Relaxed structures from a DFT study of CH2CH2OH adsorbed on Mo(110) precovered with 2.7 CH2CHCH2 per nm²

They can include metastable forms and reference structures, such as a clean host or a free molecule. Learned potentials proposed many of the starting structures, and made any amorphous part.

A slab (C11H20Mo64O), relaxed in rev-vdW-DF2 with the first 32 atoms held:
96
Lattice="10.9074 0 0 -3.6358 10.2836 0 0 0 22.5" pbc="T T F"
Mo 0 0 6
Mo 2.727 0 6
Mo 5.454 0 6
Mo 8.181 0 6
Mo -0.909 2.571 6
Mo 1.818 2.571 6
Mo 4.545 2.571 6
Mo 7.272 2.571 6
Mo -1.818 5.142 6
Mo 0.909 5.142 6
Mo 3.636 5.142 6
Mo 6.363 5.142 6
Mo -2.727 7.713 6
Mo 0 7.713 6
Mo 2.727 7.713 6
Mo 5.454 7.713 6
Mo 0.909 1.285 8.226
Mo 3.636 1.285 8.226
Mo 6.363 1.285 8.226
Mo 9.089 1.285 8.226
Mo 0 3.856 8.226
Mo 2.727 3.856 8.226
Mo 5.454 3.856 8.226
Mo 8.181 3.856 8.226
Mo -0.909 6.427 8.226
Mo 1.818 6.427 8.226
Mo 4.545 6.427 8.226
Mo 7.272 6.427 8.226
Mo -1.818 8.998 8.226
Mo 0.909 8.998 8.226
Mo 3.636 8.998 8.226
Mo 6.363 8.998 8.226
Mo 5.461 0.005 10.45
Mo 10.88 0.016 10.47
Mo -0.886 2.576 10.454
Mo 1.833 2.56 10.459
Mo 4.55 2.559 10.46
Mo 7.3 2.553 10.482
Mo 0.906 5.144 10.48
Mo 6.368 5.129 10.461
Mo 3.643 5.153 10.453
Mo 9.07 5.153 10.476
Mo -2.713 7.714 10.457
Mo 0.018 7.715 10.46
Mo 2.73 7.716 10.46
Mo 5.477 7.7 10.491
Mo -0.905 10.278 10.468
Mo 4.539 10.264 10.455
Mo -1.813 9.019 12.549
Mo 0.921 1.261 12.648
Mo 6.318 1.313 12.605
Mo 2.746 3.786 12.627
Mo 8.215 3.805 12.626
Mo 0.034 3.85 12.587
Mo 5.548 3.884 12.605
Mo 1.859 6.327 12.634
Mo 4.465 6.427 12.611
Mo 6.368 8.903 12.641
Mo 0.9 8.985 12.621
Mo 3.658 8.986 12.625
Mo 9.129 1.22 12.737
Mo 3.694 1.337 12.665
Mo -0.889 6.446 12.745
Mo 7.308 6.392 12.782
C 7.566 0.619 14.411
C 5.659 5.63 14.395
C -0.499 8.168 14.392
C 0.43 5.866 14.543
C 3.175 2.46 14.64
C 8.974 2.703 14.579
H 4.684 6.199 14.647
H 0.546 8.614 14.615
H 6.624 1.241 14.655
H 8.035 3.327 14.739
H 3.063 3.596 14.677
H 1.482 6.285 14.7
C 6.944 7.765 14.665
O 1.17 1.038 14.843
H 5.563 4.599 14.82
H 5.956 8.313 14.753
H -1.24 8.857 14.848
C 8.797 1.279 14.886
C 6.84 6.332 14.912
C -0.633 6.793 14.885
H 3.788 9.892 14.86
H 0.384 4.879 15.032
H 4.183 2.312 15.07
H -1.084 3.159 15.109
H 7.735 8.263 15.234
H 0.294 1.017 15.28
C 2.138 1.88 15.577
H 7.488 5.843 15.643
H -1.394 6.543 15.628
H 9.358 0.805 15.705
H 1.551 2.656 16.097
H 2.606 1.221 16.327

A slab (C11H20Mo64O), relaxed in rev-vdW-DF2 with the first 32 atoms held:
96
Lattice="10.9074 0 0 -3.6358 10.2836 0 0 0 22.5" pbc="T T F"
Mo 0 0 6
Mo 2.727 0 6
Mo 5.454 0 6
Mo 8.181 0 6
Mo -0.909 2.571 6
Mo 1.818 2.571 6
Mo 4.545 2.571 6
Mo 7.272 2.571 6
Mo -1.818 5.142 6
Mo 0.909 5.142 6
Mo 3.636 5.142 6
Mo 6.363 5.142 6
Mo -2.727 7.713 6
Mo 0 7.713 6
Mo 2.727 7.713 6
Mo 5.454 7.713 6
Mo 0.909 1.285 8.226
Mo 3.636 1.285 8.226
Mo 6.363 1.285 8.226
Mo 9.089 1.285 8.226
Mo 0 3.856 8.226
Mo 2.727 3.856 8.226
Mo 5.454 3.856 8.226
Mo 8.181 3.856 8.226
Mo -0.909 6.427 8.226
Mo 1.818 6.427 8.226
Mo 4.545 6.427 8.226
Mo 7.272 6.427 8.226
Mo -1.818 8.998 8.226
Mo 0.909 8.998 8.226
Mo 3.636 8.998 8.226
Mo 6.363 8.998 8.226
Mo 5.471 0.004 10.436
Mo -1.808 5.141 10.429
Mo 3.621 5.14 10.414
Mo 8.182 0.007 10.496
Mo 1.805 2.567 10.454
Mo 4.554 2.565 10.479
Mo 7.289 2.567 10.473
Mo 10 2.564 10.478
Mo 0.911 5.143 10.466
Mo 6.362 5.128 10.458
Mo 0.002 7.734 10.468
Mo 2.725 7.723 10.474
Mo 5.455 7.702 10.455
Mo 8.175 7.716 10.478
Mo -3.632 10.274 10.46
Mo -0.912 10.282 10.493
Mo 3.685 1.292 12.558
Mo -0.043 3.92 12.608
Mo 5.434 3.93 12.58
Mo 8.176 3.866 12.642
Mo 1.791 6.412 12.585
Mo 4.562 6.416 12.602
Mo 7.354 6.416 12.598
Mo 3.552 8.999 12.588
Mo 9.154 1.236 12.675
Mo 0.915 1.305 12.655
Mo 2.749 3.834 12.712
Mo -0.909 6.426 12.66
Mo -1.742 9.022 12.703
Mo 0.913 8.979 12.669
Mo 6.354 8.957 12.733
Mo 6.408 1.347 12.778
C 4.801 8.005 14.34
C 2.416 2.174 14.379
C 6.687 3.191 14.38
C 1.452 4.465 14.492
H 1.403 1.685 14.648
H 7.696 3.715 14.625
H 4.705 6.876 14.586
C 7.255 7.851 14.555
C 7.787 1.013 14.669
H 0.41 4.032 14.68
H 7.171 6.72 14.679
C -0.392 8.961 14.681
H 3.226 1.533 14.804
H 8.776 1.565 14.766
H 5.879 3.854 14.788
H 3.88 8.482 14.761
H 0.599 9.498 14.763
C 6.636 1.839 14.924
C 2.536 3.558 14.851
H 1.521 5.475 14.941
O -0.949 6.593 14.883
C 6.042 8.576 14.864
H -2.76 8.188 15.084
H -1.095 9.707 15.097
H 7.821 0.073 15.218
H -0.819 5.758 15.373
H 3.301 3.838 15.58
C -0.311 7.731 15.563
H 6.034 9.376 15.609
H 5.872 1.555 15.653
H 0.74 7.462 15.759
H -0.84 7.854 16.524

A slab (C11H20Mo64O), relaxed in rev-vdW-DF2 with the first 32 atoms held:
96
Lattice="10.9074 0 0 -3.6358 10.2836 0 0 0 22.5" pbc="T T F"
Mo 0 0 6
Mo 2.727 0 6
Mo 5.454 0 6
Mo 8.181 0 6
Mo -0.909 2.571 6
Mo 1.818 2.571 6
Mo 4.545 2.571 6
Mo 7.272 2.571 6
Mo -1.818 5.142 6
Mo 0.909 5.142 6
Mo 3.636 5.142 6
Mo 6.363 5.142 6
Mo -2.727 7.713 6
Mo 0 7.713 6
Mo 2.727 7.713 6
Mo 5.454 7.713 6
Mo 0.909 1.285 8.226
Mo 3.636 1.285 8.226
Mo 6.363 1.285 8.226
Mo 9.089 1.285 8.226
Mo 0 3.856 8.226
Mo 2.727 3.856 8.226
Mo 5.454 3.856 8.226
Mo 8.181 3.856 8.226
Mo -0.909 6.427 8.226
Mo 1.818 6.427 8.226
Mo 4.545 6.427 8.226
Mo 7.272 6.427 8.226
Mo -1.818 8.998 8.226
Mo 0.909 8.998 8.226
Mo 3.636 8.998 8.226
Mo 6.363 8.998 8.226
Mo 4.552 2.568 10.449
Mo 9.989 2.571 10.447
Mo -1.789 5.159 10.426
Mo 8.161 7.721 10.449
Mo 0 0.013 10.474
Mo 5.438 0.003 10.458
Mo 1.827 2.558 10.493
Mo 7.28 2.569 10.483
Mo 0.925 5.124 10.466
Mo 3.632 5.12 10.475
Mo 6.374 5.125 10.467
Mo 0.024 7.708 10.474
Mo 2.735 7.7 10.455
Mo 5.463 7.694 10.464
Mo -0.909 10.276 10.48
Mo 4.572 10.281 10.473
Mo 3.59 8.952 12.55
Mo 0.836 1.323 12.614
Mo 6.363 1.278 12.589
Mo -0.017 3.879 12.634
Mo 8.176 3.891 12.629
Mo 4.596 6.418 12.604
Mo -0.926 6.471 12.568
Mo 7.381 6.46 12.618
Mo -1.786 9.042 12.612
Mo 3.64 1.287 12.747
Mo 9.111 1.26 12.653
Mo 2.847 3.843 12.659
Mo 5.515 3.889 12.669
Mo 1.007 8.984 12.652
Mo 1.79 6.36 12.771
Mo 6.332 8.963 12.76
C 2.1 0.43 14.374
C 0.201 5.531 14.368
C 4.751 8.081 14.364
O 7.754 1.371 14.546
C 4.547 0.208 14.592
H 0.01 4.411 14.613
H 4.68 6.964 14.611
C 7.168 7.819 14.631
H -1.605 9.598 14.617
C 7.081 3.734 14.659
H 2.366 4.044 14.741
C 2.606 5.152 14.653
H 0.776 9.366 14.729
H 1.195 0.944 14.798
H 5.958 3.841 14.785
H -0.678 6.103 14.768
H 6.972 6.712 14.756
H 3.822 8.568 14.772
C 3.357 0.978 14.89
C 1.471 5.998 14.923
C 6.002 8.634 14.899
H 5.46 0.525 15.107
H 7.878 0.549 15.064
H 7.487 4.643 15.133
H -2.815 8.093 15.148
H 3.534 5.383 15.185
C 7.548 2.548 15.459
H 3.362 1.8 15.609
H 1.503 6.8 15.665
H 6.01 9.41 15.672
H 8.522 2.742 15.933
H 6.823 2.191 16.212

A slab (C11H20Mo64O), relaxed in rev-vdW-DF2 with the first 32 atoms held:
96
Lattice="10.9074 0 0 -3.6358 10.2836 0 0 0 22.5" pbc="T T F"
Mo 0 0 6
Mo 2.727 0 6
Mo 5.454 0 6
Mo 8.181 0 6
Mo -0.909 2.571 6
Mo 1.818 2.571 6
Mo 4.545 2.571 6
Mo 7.272 2.571 6
Mo -1.818 5.142 6
Mo 0.909 5.142 6
Mo 3.636 5.142 6
Mo 6.363 5.142 6
Mo -2.727 7.713 6
Mo 0 7.713 6
Mo 2.727 7.713 6
Mo 5.454 7.713 6
Mo 0.909 1.285 8.226
Mo 3.636 1.285 8.226
Mo 6.363 1.285 8.226
Mo 9.089 1.285 8.226
Mo 0 3.856 8.226
Mo 2.727 3.856 8.226
Mo 5.454 3.856 8.226
Mo 8.181 3.856 8.226
Mo -0.909 6.427 8.226
Mo 1.818 6.427 8.226
Mo 4.545 6.427 8.226
Mo 7.272 6.427 8.226
Mo -1.818 8.998 8.226
Mo 0.909 8.998 8.226
Mo 3.636 8.998 8.226
Mo 6.363 8.998 8.226
Mo 8.17 0.009 10.45
Mo 10.893 0.007 10.444
Mo 4.53 2.55 10.438
Mo 3.618 5.142 10.442
Mo -2.699 7.706 10.445
Mo -0.908 2.586 10.464
Mo 1.809 2.562 10.477
Mo 7.271 2.584 10.46
Mo -1.812 5.13 10.452
Mo 0.903 5.151 10.477
Mo 6.355 5.154 10.475
Mo 0.028 7.712 10.471
Mo 2.749 7.695 10.504
Mo 5.433 7.72 10.475
Mo -0.918 10.269 10.456
Mo 1.829 10.273 10.467
Mo 6.395 9.006 12.542
Mo 0.919 1.266 12.629
Mo 6.28 1.267 12.601
Mo 9.056 1.293 12.609
Mo 2.717 3.802 12.638
Mo -0.033 3.893 12.618
Mo 5.493 3.888 12.611
Mo 1.895 6.318 12.65
Mo 7.283 6.463 12.586
Mo -1.849 9.033 12.58
Mo 0.867 8.997 12.626
Mo 3.629 1.34 12.67
Mo 8.169 3.829 12.676
Mo -0.917 6.454 12.723
Mo 4.604 6.38 12.773
Mo 3.647 9.046 12.76
C -0.621 8.11 14.394
C 5.237 9.924 14.357
C 0.36 5.821 14.51
H 9.003 0.765 14.598
C 3.114 2.406 14.639
C 6.544 3.955 14.577
C 5.955 6.427 14.592
C 2.801 10.183 14.625
H 6.608 1.014 14.717
H 2.915 3.527 14.719
C 5.546 5.033 14.742
H 1.405 6.24 14.705
H 7.074 6.58 14.694
H 0.381 8.58 14.66
H 7.605 4.298 14.77
H -1.433 8.759 14.812
H 6.145 9.413 14.768
O 0.828 1.429 14.916
C -0.736 6.72 14.856
C 3.982 9.4 14.9
H 0.259 2.235 14.953
H 0.301 4.816 14.975
H 4.114 2.313 15.108
H 6.351 3.069 15.194
H 5.474 7.164 15.245
H 1.891 9.901 15.162
H 4.699 4.818 15.402
C 2.116 1.709 15.551
H -1.503 6.432 15.58
H 3.973 8.596 15.64
H 2.503 0.72 15.838
H 1.897 2.276 16.475

A slab (C11H20Mo64O), relaxed in rev-vdW-DF2 with the first 32 atoms held:
96
Lattice="10.9074 0 0 -3.6358 10.2836 0 0 0 22.5" pbc="T T F"
Mo 0 0 6
Mo 2.727 0 6
Mo 5.454 0 6
Mo 8.181 0 6
Mo -0.909 2.571 6
Mo 1.818 2.571 6
Mo 4.545 2.571 6
Mo 7.272 2.571 6
Mo -1.818 5.142 6
Mo 0.909 5.142 6
Mo 3.636 5.142 6
Mo 6.363 5.142 6
Mo -2.727 7.713 6
Mo 0 7.713 6
Mo 2.727 7.713 6
Mo 5.454 7.713 6
Mo 0.909 1.285 8.226
Mo 3.636 1.285 8.226
Mo 6.363 1.285 8.226
Mo 9.089 1.285 8.226
Mo 0 3.856 8.226
Mo 2.727 3.856 8.226
Mo 5.454 3.856 8.226
Mo 8.181 3.856 8.226
Mo -0.909 6.427 8.226
Mo 1.818 6.427 8.226
Mo 4.545 6.427 8.226
Mo 7.272 6.427 8.226
Mo -1.818 8.998 8.226
Mo 0.909 8.998 8.226
Mo 3.636 8.998 8.226
Mo 6.363 8.998 8.226
Mo 4.552 2.563 10.441
Mo 3.639 5.126 10.449
Mo -2.702 7.708 10.449
Mo 5.464 7.723 10.447
Mo -0.002 0.002 10.49
Mo 2.733 0.005 10.475
Mo 5.453 0.001 10.485
Mo 7.27 2.548 10.453
Mo 1.806 2.567 10.468
Mo 9.99 2.586 10.471
Mo -1.8 5.136 10.48
Mo 0.908 5.13 10.478
Mo 6.363 5.148 10.455
Mo -0.009 7.737 10.453
Mo 2.724 7.702 10.455
Mo 4.529 10.278 10.475
Mo 0.878 1.308 12.567
Mo 3.635 1.307 12.645
Mo 2.763 3.904 12.599
Mo 5.551 3.862 12.61
Mo 8.245 3.863 12.605
Mo -0.917 6.374 12.623
Mo 1.806 6.446 12.585
Mo 7.21 6.461 12.595
Mo 6.398 8.938 12.592
Mo 3.637 9.009 12.634
Mo 9.042 1.214 12.75
Mo 6.314 1.377 12.669
Mo -0.005 3.85 12.749
Mo 4.522 6.426 12.692
Mo 0.954 8.932 12.65
Mo -1.784 9.018 12.769
C 2.136 0.513 14.385
C 3.102 5.566 14.366
C 5.13 9.734 14.372
C -1.351 4.798 14.468
C 5.584 5.44 14.476
H 3.139 1.038 14.633
C 7.682 1.638 14.641
H 3.046 4.43 14.602
H 8.48 4.466 14.62
H -1.455 5.912 14.641
C -0.395 8.602 14.62
H 4.121 9.225 14.623
H 5.544 4.32 14.688
H 0.606 9.143 14.724
H 1.321 1.143 14.81
H 6.691 1.1 14.78
H 2.211 6.084 14.809
C 4.362 6.158 14.832
H 5.943 9.07 14.775
C 8.837 0.81 14.902
H 6.508 5.855 14.931
C -1.538 9.434 14.914
O 0.506 3.337 15.046
H -0.339 7.644 15.147
H 7.646 2.605 15.152
H 1.399 3.695 15.228
H 9.613 1.097 15.617
C -0.521 4.222 15.605
H 4.36 6.968 15.567
H -2.295 9.137 15.644
H -0.022 5.013 16.187
H -1.118 3.6 16.291
